Relaxed crystal structures

Fe2Ga3Al5 (P4/mmm), relaxed in r2SCAN:
{"group": "P4/mmm", "cell": {"a": 4.058, "c": 9.622}, "sites": [["Fe", "2g", 0, 0, 0.3594], ["Ga", "1a", 0, 0, 0], ["Ga", "2e", 0, 0.5, 0.5], ["Al", "1c", 0.5, 0.5, 0], ["Al", "4i", 0, 0.5, 0.2171]]}

Fe2Ga3Al5 (P4/nmm), relaxed in r2SCAN:
{"group": "P4/nmm", "origin": 2, "cell": {"a": 2.944, "c": 33.847}, "sites": [["Al", "2c", 0.25, 0.25, 0.0248], ["Fe", "2c", 0.25, 0.25, 0.9367], ["Al", "2c", 0.25, 0.25, 0.1019], ["Al", "2c", 0.25, 0.25, 0.8479], ["Fe", "2c", 0.25, 0.25, 0.1898], ["Al", "2c", 0.25, 0.25, 0.7695], ["Al", "2c", 0.25, 0.25, 0.2868], ["Ga", "2c", 0.25, 0.25, 0.6542], ["Ga", "2c", 0.25, 0.25, 0.4091], ["Ga", "2c", 0.25, 0.25, 0.5307]]}

Fe2Ga3Al5 (Fmm2), relaxed in r2SCAN:
{"group": "Fmm2", "cell": {"a": 9.109, "b": 9.167, "c": 14.728}, "sites": [["Fe", "8d", 0.3508, 0, 0.157], ["Fe", "8c", 0, 0.1492, 0.3723], ["Al", "8b", 0.25, 0.25, 0.1641], ["Al", "8b", 0.25, 0.25, 0.3643], ["Al", "8d", 0.1531, 0, 0.271], ["Al", "8c", 0, 0.3475, 0.2597], ["Ga", "8d", 0.1282, 0, 0.0884], ["Ga", "8c", 0, 0.3217, 0.0685], ["Ga", "8c", 0, 0.3717, 0.4418], ["Al", "8d", 0.1636, 0, 0.4667]]}

Fe2Ga3Al5 (Pc), relaxed in r2SCAN:
{"group": "Pc", "cell": {"a": 5.137, "b": 6.632, "c": 8.762, "beta": 89.83}, "sites": [["Fe", "2a", 0.2646, 0.3722, 0.3335], ["Fe", "2a", 0.7706, 0.0775, 0.6881], ["Al", "2a", 0.5234, 0.6674, 0.2991], ["Al", "2a", 0.7761, 0.716, 0.7028], ["Al", "2a", 0.2693, 0.0508, 0.1794], ["Al", "2a", 1.0228, 0.3313, 0.7898], ["Ga", "2a", 0.5143, 0.9401, 0.9376], ["Ga", "2a", 0.7801, 0.595, 0.004], ["Ga", "2a", 0.2766, 0.4351, 0.0686], ["Al", "2a", 1.0012, -0.0515, 0.9353]]}

Fe2Ga3Al5 (Cmcm), relaxed in r2SCAN:
{"group": "Cmcm", "cell": {"a": 2.936, "b": 67.763, "c": 2.975}, "sites": [["Ga", "4c", 0, 0.0168, 0.25], ["Ga", "4c", 0, 0.4549, 0.25], ["Ga", "4c", 0, 0.5795, 0.25], ["Al", "4c", 0, 0.8926, 0.25], ["Al", "4c", 0, 0.6351, 0.25], ["Fe", "4c", 0, 0.8446, 0.25], ["Al", "4c", 0, 0.6743, 0.25], ["Al", "4c", 0, 0.8008, 0.25], ["Fe", "4c", 0, 0.7185, 0.25], ["Al", "4c", 0, 0.7623, 0.25]]}

Fe2Ga3Al5 (Pmmn), relaxed in r2SCAN:
{"group": "Pmmn", "origin": 2, "cell": {"a": 2.931, "b": 2.972, "c": 134.114}, "sites": [["Ga", "2a", 0.25, 0.25, 0.0072], ["Ga", "2b", 0.25, 0.75, 0.0242], ["Ga", "2b", 0.75, 0.25, 0.0385], ["Ga", "2a", 0.75, 0.75, 0.0556], ["Ga", "2a", 0.25, 0.25, 0.0699], ["Ga", "2b", 0.25, 0.75, 0.0869], ["Ga", "2b", 0.75, 0.25, 0.1013], ["Ga", "2a", 0.75, 0.75, 0.1184], ["Ga", "2a", 0.25, 0.25, 0.1328], ["Ga", "2b", 0.25, 0.75, 0.1498], ["Ga", "2b", 0.75, 0.25, 0.1641], ["Ga", "2a", 0.75, 0.75, 0.1811], ["Al", "2a", 0.25, 0.25, 0.1951], ["Al", "2a", 0.75, 0.75, 0.2091], ["Al", "2a", 0.25, 0.25, 0.2235], ["Al", "2a", 0.75, 0.75, 0.2378], ["Al", "2a", 0.25, 0.25, 0.2518], ["Fe", "2a", 0.75, 0.75, 0.262], ["Al", "2a", 0.25, 0.25, 0.2713], ["Al", "2a", 0.75, 0.75, 0.2838], ["Fe", "2a", 0.25, 0.25, 0.2935], ["Al", "2a", 0.75, 0.75, 0.3032], ["Al", "2a", 0.25, 0.25, 0.3156], ["Fe", "2a", 0.75, 0.75, 0.3253], ["Al", "2a", 0.25, 0.25, 0.3349], ["Al", "2a", 0.75, 0.75, 0.3474], ["Fe", "2a", 0.25, 0.25, 0.357], ["Al", "2a", 0.75, 0.75, 0.3667], ["Al", "2a", 0.25, 0.25, 0.3791], ["Fe", "2a", 0.75, 0.75, 0.3888], ["Al", "2a", 0.25, 0.25, 0.3985], ["Al", "2a", 0.75, 0.75, 0.4109], ["Fe", "2a", 0.25, 0.25, 0.4206], ["Al", "2a", 0.75, 0.75, 0.4303], ["Al", "2a", 0.25, 0.25, 0.4427], ["Fe", "2a", 0.75, 0.75, 0.4523], ["Al", "2a", 0.25, 0.25, 0.462], ["Al", "2a", 0.75, 0.75, 0.4744], ["Fe", "2a", 0.25, 0.25, 0.4841], ["Al", "2a", 0.75, 0.75, 0.4938]]}

Fe2Ga3Al5 (Pbcm), relaxed in r2SCAN:
{"group": "Pbcm", "cell": {"a": 65.212, "b": 4.291, "c": 4.264}, "sites": [["Ga", "4d", 0.0117, 0.5753, 0.25], ["Ga", "4d", 0.0483, 0.4252, 0.25], ["Ga", "4d", 0.0718, 0.9249, 0.25], ["Ga", "4d", 0.1086, 0.0703, 0.25], ["Ga", "4d", 0.1326, 0.5702, 0.25], ["Ga", "4d", 0.1705, 0.4799, 0.25], ["Al", "4d", 0.198, 0.9861, 0.25], ["Al", "4d", 0.2264, 0.4945, 0.25], ["Al", "4d", 0.2542, -0.0013, 0.25], ["Fe", "4d", 0.275, 0.4997, 0.25], ["Al", "4d", 0.2945, -0.0002, 0.25], ["Al", "4d", 0.3193, 0.4999, 0.25], ["Fe", "4d", 0.3393, 0, 0.25], ["Al", "4d", 0.3591, 0.5, 0.25], ["Al", "4d", 0.3837, 0, 0.25], ["Fe", "4d", 0.4036, 0.5, 0.25], ["Al", "4d", 0.4234, 0, 0.25], ["Al", "4d", 0.448, 0.5, 0.25], ["Fe", "4d", 0.4679, 0, 0.25], ["Al", "4d", 0.4877, 0.5, 0.25]]}

Fe2GaAl5 (Cmmm), no spin, relaxed in r2SCAN:
{"group": "Cmmm", "cell": {"a": 8.77, "b": 8.778, "c": 6.356}, "sites": [["Fe", "4g", 0.3446, 0, 0], ["Fe", "4j", 0, 0.1552, 0.5], ["Ga", "4e", 0.25, 0.25, 0], ["Al", "4f", 0.25, 0.25, 0.5], ["Al", "8o", 0.1561, 0, 0.265], ["Al", "8n", 0, 0.3433, 0.2369]]}

Fe2Ga3Al5 (C2), relaxed in r2SCAN:
{"group": "C2", "cell": {"a": 6.411, "b": 16.434, "c": 6.136, "beta": 90.25}, "sites": [["Fe", "4c", 0.3388, 0.905, 0.349], ["Fe", "4c", 0.8396, 0.0969, 0.1512], ["Al", "2b", 0, 0.903, 0.5], ["Al", "2b", 0, 0.0931, 0.5], ["Al", "2a", 0, 0.4035, 0], ["Al", "2a", 0, 0.5988, 0], ["Al", "4c", 0.1558, 0.006, 0.1551], ["Al", "4c", 0.3464, 0.996, 0.6581], ["Ga", "4c", 0.1587, 0.8129, 0.1145], ["Ga", "4c", 0.3468, 0.8189, 0.6622], ["Ga", "4c", 0.3355, 0.1874, 0.6062], ["Al", "4c", 0.1506, 0.1817, 0.1638]]}

Fe2Ga3Al5 (P21), relaxed in r2SCAN:
{"group": "P2_1", "cell": {"a": 6.211, "b": 6.231, "c": 33.278, "beta": 90.78}, "sites": [["Al", "2a", 0.9059, 0.1532, 0.9975], ["Al", "2a", 0.5937, 0.8404, 0.9975], ["Fe", "2a", 0.0989, 0.3423, 0.0472], ["Fe", "2a", 0.408, 0.6513, 0.0472], ["Al", "2a", 0.7535, 0.4968, 0.0472], ["Al", "2a", 0.2535, -0.0032, 0.0472], ["Al", "2a", 0.9132, 0.1532, 0.0969], ["Al", "2a", 0.601, 0.8404, 0.0969], ["Al", "2a", 0.1006, 0.6531, 0.092], ["Al", "2a", 0.4129, 0.3405, 0.092], ["Fe", "2a", 0.6058, 0.1514, 0.1418], ["Fe", "2a", 0.9149, 0.8423, 0.1417], ["Al", "2a", 0.7607, 0.4967, 0.1418], ["Al", "2a", 0.2604, -0.0033, 0.1417], ["Al", "2a", 0.9201, 0.1527, 0.1865], ["Al", "2a", 0.6077, 0.8404, 0.1865], ["Al", "2a", 0.1077, 0.6539, 0.1915], ["Al", "2a", 0.4196, 0.3408, 0.1913], ["Fe", "2a", 0.1125, 0.3423, 0.2361], ["Fe", "2a", 0.422, 0.6518, 0.2363], ["Al", "2a", 0.7671, 0.4966, 0.236], ["Al", "2a", 0.2675, -0.0028, 0.2363], ["Al", "2a", 0.9272, 0.156, 0.2861], ["Al", "2a", 0.6152, 0.8387, 0.2861], ["Al", "2a", 0.1136, 0.6522, 0.2806], ["Al", "2a", 0.4279, 0.3413, 0.2808], ["Fe", "2a", 0.6178, 0.1572, 0.3335], ["Fe", "2a", 0.9262, 0.8446, 0.3298], ["Ga", "2a", 0.7896, 0.4984, 0.3337], ["Ga", "2a", 0.2757, 0.9908, 0.3316], ["Ga", "2a", 0.9452, 0.1453, 0.3762], ["Ga", "2a", 0.6209, 0.8257, 0.3771], ["Ga", "2a", 0.1322, 0.6799, 0.3824], ["Ga", "2a", 0.393, 0.3866, 0.3714], ["Ga", "2a", 0.6156, 0.1785, 0.4299], ["Ga", "2a", 0.0866, 0.8203, 0.4524], ["Ga", "2a", 0.1841, 0.2282, 0.4379], ["Ga", "2a", 0.6257, 0.7566, 0.4529], ["Ga", "2a", 0.8752, 0.4397, 0.4741], ["Ga", "2a", 0.669, 0.0341, 0.5099]]}

Fe2Ga3Al5 (R-3m), relaxed in r2SCAN:
{"group": "R-3m", "cell": {"a": 7.851, "c": 9.649}, "sites": [["Fe", "6c", 0, 0, 0.2499], ["Ga", "9d", 0.5, 0, 0.5], ["Al", "3a", 0, 0, 0], ["Al", "3b", 0, 0, 0.5], ["Al", "9e", 0.5, 0, 0]]}

Fe2Ga3Al5 (Cm), relaxed in r2SCAN:
{"group": "Cm", "cell": {"a": 15.171, "b": 8.352, "c": 12.396, "beta": 108.06}, "sites": [["Fe", "2a", 0.0851, 0, 0.3821], ["Fe", "2a", 0.8987, 0, 0.602], ["Ga", "2a", 0.4063, 0, 0.6109], ["Ga", "2a", 0.5772, 0, 0.3749], ["Fe", "2a", 0.0841, 0, 0.9848], ["Fe", "2a", 0.9016, 0, -0.0001], ["Fe", "2a", 0.392, 0, 0.9748], ["Fe", "2a", 0.5938, 0, 0.0087], ["Fe", "4b", 0.3185, 0.2725, 0.2736], ["Fe", "4b", 0.6675, 0.2744, 0.7107], ["Al", "2a", 0.0513, 0, 0.1686], ["Al", "2a", 0.9335, 0, 0.8167], ["Ga", "2a", 0.3318, 0, 0.2789], ["Ga", "2a", 0.6588, 0, 0.7083], ["Ga", "2a", 0.2318, 0, 0.5394], ["Ga", "2a", 0.7519, 0, 0.4453], ["Al", "2a", 0.0636, 0, 0.5781], ["Al", "2a", 0.9164, 0, 0.4037], ["Ga", "2a", 0.241, 0, 0.9891], ["Ga", "2a", 0.7447, 0, -0.0053], ["Al", "2a", 0.4682, 0, 0.8299], ["Ga", "2a", 0.519, 0, 0.1577], ["Al", "2a", 0.2791, 0, 0.7693], ["Al", "2a", 0.7072, 0, 0.2147], ["Al", "2a", 0.1037, 0, 0.794], ["Al", "2a", 0.8811, 0, 0.1904], ["Al", "4b", 0.1786, 0.2226, 0.108], ["Al", "4b", 0.8081, 0.2249, 0.8769], ["Al", "4b", 0.3659, 0.2132, 0.104], ["Al", "4b", 0.6199, 0.2138, 0.881], ["Al", "4b", 0.1901, 0.1824, 0.3346], ["Al", "4b", 0.7948, 0.1834, 0.6489], ["Al", "4b", 0.4879, 0.2615, 0.3122], ["Ga", "4b", 0.4962, 0.2588, 0.6758], ["Ga", "4b", 0.3671, 0.2357, 0.4766], ["Ga", "4b", 0.6183, 0.2369, 0.5074], ["Al", "4b", -0.0068, 0.2507, -0.007]]}

Fe2Ga3Al5 (P21), relaxed in r2SCAN:
{"group": "P2_1", "cell": {"a": 6.366, "b": 12.2, "c": 7.747, "beta": 90.13}, "sites": [["Fe", "2a", 0.1261, 0, 0.2503], ["Fe", "2a", 0.1258, 0.3813, 0.2502], ["Fe", "2a", 0.3646, 0.6906, 0.0553], ["Fe", "2a", 0.3653, 0.6913, 0.4436], ["Ga", "2a", 0.0657, 0.6901, 0.2489], ["Ga", "2a", 0.104, 0.191, 0.2432], ["Ga", "2a", 0.1777, 0.9938, 0.7509], ["Ga", "2a", 0.1793, 0.3879, 0.7499], ["Ga", "2a", 0.3304, 0.6924, 0.7496], ["Ga", "2a", 0.3772, 0.0642, 0.4481], ["Al", "2a", 0.1136, 0.8429, 0.5079], ["Al", "2a", 0.1175, 0.8459, 0.9935], ["Al", "2a", 0.117, 0.5365, 0.5078], ["Al", "2a", 0.1195, 0.5357, 0.9917], ["Al", "2a", 0.3385, 0.191, 0.7522], ["Al", "2a", 0.3771, 0.3198, 0.4495], ["Al", "2a", 0.3825, 0.0594, 0.0505], ["Al", "2a", 0.3823, 0.322, 0.0511], ["Al", "2a", 0.3925, 0.8591, 0.2514], ["Al", "2a", 0.3935, 0.5221, 0.2512]]}

FeAl4 (Pmmn), no spin, relaxed in r2SCAN:
{"group": "Pmmn", "origin": 2, "cell": {"a": 7.762, "b": 12.189, "c": 6.337}, "sites": [["Fe", "4e", 0.25, 0.06, 0.1215], ["Fe", "4f", 0.5565, 0.25, 0.641], ["Al", "2a", 0.25, 0.25, 0.1191], ["Al", "2a", 0.25, 0.25, 0.6826], ["Al", "2b", 0.25, 0.75, 0.0652], ["Al", "2b", 0.25, 0.75, 0.6547], ["Al", "4e", 0.25, 0.5522, 0.8203], ["Al", "4e", 0.25, 0.5821, 0.3856], ["Al", "8g", 0.0099, 0.0986, 0.8882], ["Al", "8g", 0.0533, 0.1168, 0.3899]]}

FeAl4 (C2/m), no spin, relaxed in r2SCAN:
{"group": "C2/m", "cell": {"a": 15.248, "b": 8.196, "c": 12.353, "beta": 107.11}, "sites": [["Fe", "4i", 0.09, 0, 0.3879], ["Fe", "4i", 0.0922, 0, 0.9922], ["Fe", "4i", 0.3994, 0, 0.9811], ["Fe", "8j", 0.1774, 0.2177, 0.7172], ["Al", "4g", 0, 0.2485, 0], ["Al", "4i", 0.0593, 0, 0.175], ["Al", "4i", 0.0694, 0, 0.5864], ["Al", "4i", 0.1059, 0, 0.7999], ["Al", "4i", 0.2301, 0, 0.5496], ["Al", "4i", 0.2461, 0, 0.9837], ["Al", "4i", 0.296, 0, 0.7805], ["Al", "4i", 0.3372, 0, 0.2877], ["Al", "4i", 0.4065, 0, 0.6274], ["Al", "4i", 0.4815, 0, 0.8408], ["Al", "8j", 0.0084, 0.2458, 0.6813], ["Al", "8j", 0.1231, 0.2691, 0.5175], ["Al", "8j", 0.1308, 0.2848, 0.8918], ["Al", "8j", 0.1857, 0.2197, 0.1138], ["Al", "8j", 0.1953, 0.1902, 0.3458]]}

FeAl4 (Pmmn), relaxed in r2SCAN:
{"group": "Pmmn", "origin": 2, "cell": {"a": 7.753, "b": 12.222, "c": 6.375}, "sites": [["Fe", "4e", 0.25, 0.0591, 0.1239], ["Fe", "4f", 0.5549, 0.25, 0.6393], ["Al", "2a", 0.25, 0.25, 0.1102], ["Al", "2a", 0.25, 0.25, 0.6748], ["Al", "2b", 0.25, 0.75, 0.0667], ["Al", "2b", 0.25, 0.75, 0.6563], ["Al", "4e", 0.25, 0.5547, 0.8241], ["Al", "4e", 0.25, 0.5828, 0.388], ["Al", "8g", 0.0103, 0.0983, 0.8855], ["Al", "8g", 0.0533, 0.1189, 0.3867]]}
